Relaxed point defects in AcIrSe3 (Pnma)

Each is one defect in a periodic cell, named by the atoms that it adds and removes. Nearby atoms may have rearranged, and its site needn't be the most stable one. Unless it was free, the lattice is the bulk crystal's, which may come from another functional.

Ir in place of one Se atom (Ac16Ir17Se47, charge +1), loosely relaxed in r2SCAN+rVV10:
80
Lattice="8.3271 -8.0769 0 8.3271 8.0769 0 0 0 13.8506" pbc="T T T"
Se 11.16 -5.05 0.024
Se 2.834 -1.011 0.023
Se 11.159 -1.007 0.008
Se 11.159 3.026 0.005
Ir 9.757 -3.029 0.68
Ir 1.445 1.009 0.726
Ir 9.75 1.008 0.67
Ir 9.758 5.044 0.672
Se 8.328 -1.009 1.324
Se 8.328 3.028 1.319
Se 8.337 7.056 1.346
Se 8.34 -5.037 1.356
Ac 5.085 -1.016 2.339
Ac 13.386 -1.016 2.338
Ac 5.091 3.029 2.334
Ac 13.385 3.02 2.339
Se 11.006 -3.038 2.898
Se 2.715 1.017 2.945
Se 10.995 1.013 2.888
Se 11.004 5.059 2.892
Se 6.83 -3.034 4.027
Se 15.134 1.005 3.993
Se 6.832 5.049 4.028
Se 6.806 1.006 4.056
Ac 9.248 -1.005 4.538
Ac 9.243 3.034 4.537
Ac 9.22 -5.073 4.575
Ac 9.228 7.096 4.565
Se 4.17 -1.044 5.609
Se 12.538 -1.011 5.583
Se 4.169 3.045 5.606
Se 12.53 3.02 5.581
Ir 5.621 -3.034 6.236
Ir 13.929 1.009 6.238
Ir 5.612 5.034 6.228
Ir 5.54 1.004 6.268
Se 9.651 -2.982 6.915
Se 6.995 -1.001 6.9
Se 9.658 1.009 6.921
Se 6.993 3.008 6.897
Se 9.649 4.999 6.915
Se 7.143 -5.257 6.981
Se 15.507 -0.776 6.98
Ir 1.127 0.998 7.037
Ir 10.949 -5.05 7.515
Ir 2.625 -1.019 7.529
Ir 11.075 -0.995 7.593
Ir 11.071 3.011 7.593
Se 3.979 1.006 8.196
Se 4.187 -3.073 8.268
Se 12.515 -2.987 8.262
Se 12.494 1.011 8.263
Ac 7.408 -3.038 9.259
Ac 7.449 1.004 9.28
Ac 7.4 5.041 9.251
Ac 7.438 -7.069 9.506
Se 9.834 -5.028 9.793
Se 1.501 -1.026 9.798
Se 9.824 -1.013 9.809
Se 9.823 3.033 9.81
Se 5.651 -1.005 10.919
Se 5.647 3.019 10.916
Se 5.637 -5.018 10.978
Se 13.96 -1.04 10.967
Ac 3.247 -3.021 11.5
Ac 11.576 -3.024 11.505
Ac 3.267 1.014 11.509
Ac 11.571 1.012 11.494
Se 8.322 -3.034 12.502
Se 8.322 1.006 12.492
Se 8.326 5.047 12.494
Se 8.353 -7.066 12.566
Ir 6.9 3.023 13.144
Ir 6.904 -5.045 13.178
Ir 6.898 -1.007 13.151
Ir 15.238 -1.012 13.162
Se 5.5 -3.027 13.827
Se 5.503 1.008 13.826
Se 13.821 1.008 13.827
Se 5.506 5.046 13.821

Ir in place of one Se atom (Ac16Ir17Se47, charge +3), loosely relaxed in r2SCAN+rVV10:
80
Lattice="8.3271 -8.0769 0 8.3271 8.0769 0 0 0 13.8506" pbc="T T T"
Se 11.136 -1.016 0.032
Se 11.141 3.031 0.036
Se 11.105 -5.073 0.072
Se 2.785 -0.982 0.073
Ir 9.726 -3.035 0.71
Ir 9.731 1.008 0.685
Ir 9.73 5.052 0.711
Ir 1.357 1.01 0.805
Se 8.296 -1.01 1.308
Se 8.298 3.031 1.303
Se 8.281 -5.026 1.386
Se 8.286 7.048 1.38
Ac 5.098 -1.024 2.293
Ac 13.368 -1.019 2.349
Ac 5.097 3.035 2.287
Ac 13.372 3.028 2.355
Se 10.987 -3.047 2.934
Se 10.988 1.015 2.896
Se 10.989 5.074 2.923
Se 2.772 1.013 3.196
Se 6.836 1.005 4.009
Se 15.125 1.005 4.043
Se 6.785 -3.017 4.07
Se 6.779 5.029 4.063
Ac 9.226 -0.994 4.523
Ac 9.225 3.024 4.518
Ac 9.121 -5.02 4.58
Ac 9.12 7.044 4.577
Se 4.296 -1.143 5.528
Se 4.291 3.133 5.514
Se 12.541 -0.974 5.614
Se 12.546 2.991 5.611
Ir 2.828 1.013 5.865
Ir 5.639 0.993 6.233
Ir 5.644 -3.107 6.34
Ir 13.961 1.006 6.305
Ir 5.629 5.122 6.333
Se 9.645 -2.96 6.933
Se 7.036 -1.017 6.94
Se 9.657 1.02 6.91
Se 7.025 3.028 6.935
Se 9.64 4.986 6.929
Se 7.071 -5.106 6.984
Se 15.391 -0.968 6.978
Ir 11.058 -4.922 7.504
Ir 2.701 -1.099 7.482
Ir 11.066 -0.974 7.605
Ir 11.07 3.004 7.603
Se 3.967 1.014 8.079
Se 4.126 -3.093 8.271
Se 12.452 -2.949 8.277
Se 12.485 1.014 8.295
Ac 7.426 -7.074 9.323
Ac 7.44 -3.021 9.33
Ac 7.519 1.004 9.315
Ac 7.433 5.018 9.328
Se 9.858 -5.047 9.709
Se 1.528 -1.015 9.699
Se 9.856 -1.014 9.837
Se 9.858 3.038 9.834
Se 5.664 -5.052 10.939
Se 5.609 -0.982 10.879
Se 13.991 -1.009 10.942
Se 5.608 2.993 10.882
Ac 3.244 -3.012 11.541
Ac 11.576 -3.039 11.542
Ac 3.228 1.012 11.526
Ac 11.591 1.015 11.528
Se 8.335 -3.04 12.511
Se 8.323 1.007 12.493
Se 8.337 5.06 12.506
Se 8.368 -7.065 12.592
Ir 6.887 -1.007 13.114
Ir 6.89 3.025 13.115
Ir 6.91 -5.048 13.159
Ir 15.239 -1.001 13.158
Se 5.505 -3.042 13.804
Se 5.495 1.009 13.786
Se 13.83 1.012 13.837
Se 5.511 5.062 13.805

Ir in place of one Se atom (Ac16Ir17Se47, charge -1), relaxed in r2SCAN+rVV10:
80
Lattice="8.3271 -8.0769 0 8.3271 8.0769 0 0 0 13.8506" pbc="T T T"
Se 11.193 -5.045 0.001
Se 2.865 -1.005 0
Ir 9.782 -3.03 0.659
Ir 1.464 1.012 0.686
Ir 9.774 1.013 0.654
Ir 9.781 5.054 0.657
Se 8.36 -1.009 1.325
Se 8.359 3.035 1.323
Se 8.367 7.066 1.346
Se 8.371 -5.041 1.353
Ac 13.413 -1.021 2.342
Ac 13.414 3.028 2.344
Ac 5.109 -1.023 2.351
Ac 5.111 3.031 2.353
Se 11.026 -3.039 2.877
Se 2.737 1.013 2.897
Se 11.008 1.012 2.876
Se 11.025 5.063 2.875
Se 6.865 -3.045 4.023
Se 6.867 1.005 4.024
Se 15.139 1.005 3.978
Se 6.868 5.06 4.02
Ac 9.274 -5.109 4.628
Ac 9.274 -1.03 4.559
Ac 9.273 3.058 4.56
Ac 9.278 7.136 4.628
Se 4.193 -1.019 5.592
Se 12.53 -1.019 5.577
Se 4.194 3.026 5.588
Se 12.527 3.03 5.576
Ir 5.623 -3.03 6.229
Ir 5.596 1.005 6.239
Ir 13.924 1.006 6.22
Ir 5.625 5.041 6.224
Se 7.122 -5.211 6.94
Se 9.681 -3.017 6.927
Se 7.02 -1.015 6.889
Se 15.456 -0.847 6.942
Se 9.67 1.01 6.918
Se 7.02 3.025 6.884
Se 9.681 5.037 6.926
Ir 9.358 -7.068 6.975
Ir 11.039 -5.083 7.553
Ir 2.711 -0.978 7.556
Ir 11.085 -1.002 7.599
Ir 11.084 3.019 7.6
Se 4.059 1.008 8.198
Se 4.216 -3.076 8.276
Se 12.543 -2.986 8.271
Se 12.505 1.01 8.26
Ac 7.411 -3.064 9.23
Ac 7.42 1.007 9.241
Ac 7.405 5.063 9.225
Ac 7.446 -7.067 9.41
Se 9.845 -5.052 9.787
Se 1.509 -0.999 9.785
Se 9.817 -1.008 9.807
Se 9.818 3.032 9.808
Se 5.678 -1.011 10.931
Se 5.675 3.026 10.932
Se 5.655 -5.025 10.983
Se 13.983 -1.03 10.974
Ac 3.258 -3.011 11.464
Ac 11.589 -3.027 11.468
Ac 3.277 1.015 11.473
Ac 11.587 1.017 11.473
Se 8.349 -7.065 12.536
Se 8.333 -3.037 12.49
Se 8.333 1.008 12.482
Se 8.335 5.055 12.485
Ir 6.919 -5.05 13.182
Ir 6.919 -1.011 13.155
Ir 15.247 -1.006 13.174
Ir 6.919 3.029 13.151
Se 5.507 -3.028 13.823
Se 11.184 -1.005 13.838
Se 5.513 1.009 13.824
Se 13.829 1.008 13.829
Se 11.185 3.033 13.838
Se 5.511 5.044 13.821

Ir in place of one Se atom (Ac16Ir17Se47, charge -3), loosely relaxed in r2SCAN+rVV10:
80
Lattice="8.3271 -8.0769 0 8.3271 8.0769 0 0 0 13.8506" pbc="T T T"
Ir 9.774 -3.031 0.649
Ir 9.771 1.016 0.645
Ir 1.469 1.013 0.662
Ir 9.781 5.054 0.652
Se 8.361 -1.005 1.331
Se 8.367 3.034 1.336
Se 8.379 7.07 1.347
Se 8.378 -5.048 1.359
Ac 13.413 -1.025 2.348
Ac 5.105 -1.025 2.4
Ac 5.098 3.026 2.368
Ac 13.419 3.03 2.359
Se 11.019 -3.034 2.867
Se 2.72 1.006 2.867
Se 11.001 1.012 2.872
Se 11.019 5.063 2.878
Se 6.879 -3.053 4.013
Se 6.873 1.026 4.026
Se 15.143 0.994 3.961
Se 6.879 5.058 4.015
Ac 9.265 -1.025 4.576
Ac 9.308 3.065 4.606
Ac 9.297 -5.117 4.652
Ac 0.96 -0.918 4.659
Se 12.51 -1.014 5.562
Se 4.103 -0.872 5.558
Se 4.16 3.045 5.574
Se 12.595 3.052 5.592
Ir 5.567 -2.944 6.169
Ir 5.582 1.047 6.239
Ir 13.938 0.981 6.21
Ir 5.62 5.057 6.218
Se 7.295 -5.407 6.943
Se 9.676 -2.997 6.92
Se 6.983 -0.973 6.86
Se 15.449 -0.899 6.942
Se 9.679 1.016 6.932
Se 7.024 3.041 6.885
Se 9.713 5.054 6.95
Ir 9.342 -7.083 7.015
Ir 11.029 -5.045 7.578
Ir 11.088 -1.006 7.606
Ir 2.711 -0.949 7.576
Ir 11.109 3.022 7.593
Se 4.042 1.044 8.211
Se 4.273 -3.112 8.277
Se 12.557 -2.987 8.275
Se 12.524 0.999 8.264
Ac 7.36 -3.093 9.099
Ac 7.407 0.992 9.214
Ac 7.41 5.058 9.223
Ac 7.448 -7.112 9.426
Se 9.824 -5.045 9.806
Se 1.514 -1.012 9.818
Se 9.802 -1.022 9.809
Se 9.822 3.023 9.801
Se 5.692 -1.021 10.93
Se 5.677 3.02 10.943
Se 5.668 -5.032 10.987
Se 13.965 -1.056 10.987
Ac 3.278 -3.021 11.44
Ac 11.566 -3.037 11.467
Ac 3.272 1.012 11.475
Ac 11.584 1.013 11.459
Se 8.327 -7.063 12.504
Se 8.317 -3.039 12.48
Se 8.322 1.008 12.472
Se 8.332 5.052 12.484
Ir 6.908 -5.052 13.192
Ir 6.917 -1.012 13.165
Ir 15.242 -1.008 13.183
Ir 6.916 3.024 13.168
Se 11.197 -5.043 13.849
Se 5.497 -3.027 13.834
Se 2.882 -1.007 13.846
Se 11.182 -1.001 13.828
Se 5.501 1.004 13.84
Se 13.816 1.005 13.833
Se 11.192 3.033 13.831
Se 5.504 5.037 13.833

Ir in place of one Se atom (Ac16Ir17Se47, charge +2, atomic moments summing to 0.9 μB), loosely relaxed in r2SCAN+rVV10:
80
Lattice="8.3271 -8.0769 0 8.3271 8.0769 0 0 0 13.8506" pbc="T T T"
Se 11.145 -1.011 0.031
Se 11.146 3.033 0.029
Se 11.115 -5.072 0.071
Se 2.79 -0.982 0.071
Ir 9.734 -3.03 0.704
Ir 9.732 1.011 0.678
Ir 9.735 5.049 0.702
Ir 1.367 1.008 0.81
Se 8.304 -1.012 1.311
Se 8.301 3.034 1.307
Se 8.29 -5.023 1.389
Se 8.291 7.046 1.387
Ac 5.099 -1.021 2.3
Ac 13.379 -1.017 2.349
Ac 5.102 3.03 2.298
Ac 13.378 3.024 2.353
Se 10.995 -3.045 2.919
Se 10.988 1.012 2.891
Se 10.992 5.069 2.914
Se 2.774 1.019 3.186
Se 6.844 1.005 4.013
Se 15.141 1.005 4.045
Se 6.785 -3.014 4.064
Se 6.787 5.028 4.058
Ac 9.232 -1.005 4.528
Ac 9.231 3.032 4.526
Ac 9.137 -5.004 4.582
Ac 9.136 7.029 4.59
Se 4.263 -1.159 5.528
Se 4.26 3.168 5.523
Se 12.545 -0.978 5.606
Se 12.547 2.994 5.607
Ir 2.792 1.009 5.861
Ir 5.614 0.999 6.229
Ir 5.645 -3.105 6.334
Ir 13.961 1.007 6.299
Ir 5.642 5.121 6.328
Se 9.639 -2.953 6.936
Se 7.021 -1.01 6.935
Se 9.652 1.015 6.91
Se 7.016 3.023 6.931
Se 9.637 4.977 6.936
Se 7.078 -5.109 6.984
Se 15.404 -0.956 6.987
Ir 11.057 -4.907 7.497
Ir 2.716 -1.134 7.491
Ir 11.067 -0.97 7.598
Ir 11.068 2.996 7.598
Se 3.956 1.011 8.079
Se 4.133 -3.104 8.283
Se 12.459 -2.944 8.279
Se 12.489 1.013 8.295
Ac 7.43 -7.07 9.327
Ac 7.432 -3.031 9.323
Ac 7.503 1.009 9.305
Ac 7.429 5.022 9.322
Se 9.853 -5.06 9.713
Se 1.516 -0.999 9.707
Se 9.847 -1.009 9.829
Se 9.852 3.032 9.832
Se 5.614 -0.985 10.889
Se 5.606 2.999 10.892
Se 5.658 -5.052 10.952
Se 13.991 -1.007 10.951
Ac 3.236 -3.006 11.531
Ac 11.567 -3.032 11.532
Ac 3.222 1.009 11.529
Ac 11.588 1.012 11.523
Se 8.334 -3.043 12.506
Se 8.319 1.007 12.488
Se 8.334 5.06 12.502
Se 8.373 -7.066 12.594
Ir 6.893 -1.009 13.124
Ir 6.891 3.026 13.121
Ir 6.915 -5.055 13.165
Ir 15.244 -1.002 13.164
Se 5.502 -3.041 13.806
Se 5.494 1.007 13.791
Se 13.825 1.008 13.837
Se 5.502 5.058 13.804

Ir in place of one Se atom (Ac16Ir17Se47, charge -2, atomic moments summing to 0.8 μB), loosely relaxed in r2SCAN+rVV10:
80
Lattice="8.3271 -8.0769 0 8.3271 8.0769 0 0 0 13.8506" pbc="T T T"
Ir 9.774 1.015 0.649
Ir 9.778 -3.03 0.653
Ir 1.467 1.013 0.666
Ir 9.779 5.054 0.652
Se 8.362 -1.008 1.33
Se 8.363 3.034 1.326
Se 8.377 -5.045 1.354
Se 8.375 7.07 1.35
Ac 13.415 -1.025 2.349
Ac 5.101 -1.022 2.373
Ac 5.104 3.03 2.367
Ac 13.416 3.029 2.354
Se 11.021 -3.039 2.872
Se 2.726 1.014 2.878
Se 11.003 1.01 2.875
Se 11.022 5.059 2.872
Se 6.875 -3.049 4.012
Se 6.87 1.009 4.026
Se 15.143 1.002 3.972
Se 6.876 5.06 4.014
Ac 9.274 -1.034 4.576
Ac 0.967 -0.933 4.646
Ac 9.282 3.061 4.582
Ac 9.286 -5.117 4.654
Se 4.155 -0.975 5.578
Se 12.532 -1.017 5.575
Se 4.166 3.008 5.577
Se 12.544 3.029 5.578
Ir 5.618 -3.023 6.212
Ir 5.588 1.011 6.241
Ir 13.931 1 6.217
Ir 5.619 5.039 6.213
Se 7.165 -5.248 6.938
Se 9.685 -3.012 6.935
Se 7.009 -1.004 6.879
Se 15.479 -0.845 6.931
Se 9.675 1.011 6.926
Se 7.016 3.023 6.882
Se 9.693 5.035 6.938
Ir 9.349 -7.079 6.994
Ir 11.032 -5.074 7.568
Ir 2.705 -0.979 7.571
Ir 11.089 -1.003 7.603
Ir 11.094 3.017 7.6
Se 4.047 1.012 8.204
Se 4.239 -3.087 8.276
Se 12.561 -2.981 8.273
Se 12.517 1.005 8.263
Ac 7.39 -3.06 9.19
Ac 7.412 1.001 9.222
Ac 7.395 5.072 9.204
Ac 7.452 -7.075 9.397
Se 9.835 -5.042 9.799
Se 1.505 -1.003 9.802
Se 9.814 -1.009 9.81
Se 9.814 3.031 9.806
Se 5.68 -1.01 10.936
Se 5.677 3.026 10.934
Se 5.66 -5.025 10.987
Se 13.983 -1.032 10.98
Ac 3.262 -3.014 11.45
Ac 11.589 -3.023 11.461
Ac 3.27 1.016 11.471
Ac 11.587 1.015 11.466
Se 8.335 -7.065 12.514
Se 8.325 -3.036 12.486
Se 8.328 1.009 12.479
Se 8.33 5.056 12.482
Ir 6.915 -5.049 13.188
Ir 6.917 -1.011 13.163
Ir 15.246 -1.005 13.182
Ir 6.916 3.029 13.158
Se 11.198 -5.04 13.846
Se 5.501 -3.027 13.831
Se 2.87 -1.007 13.844
Se 11.185 -1.004 13.834
Se 5.508 1.009 13.832
Se 13.825 1.008 13.834
Se 11.189 3.035 13.833
Se 5.507 5.042 13.828
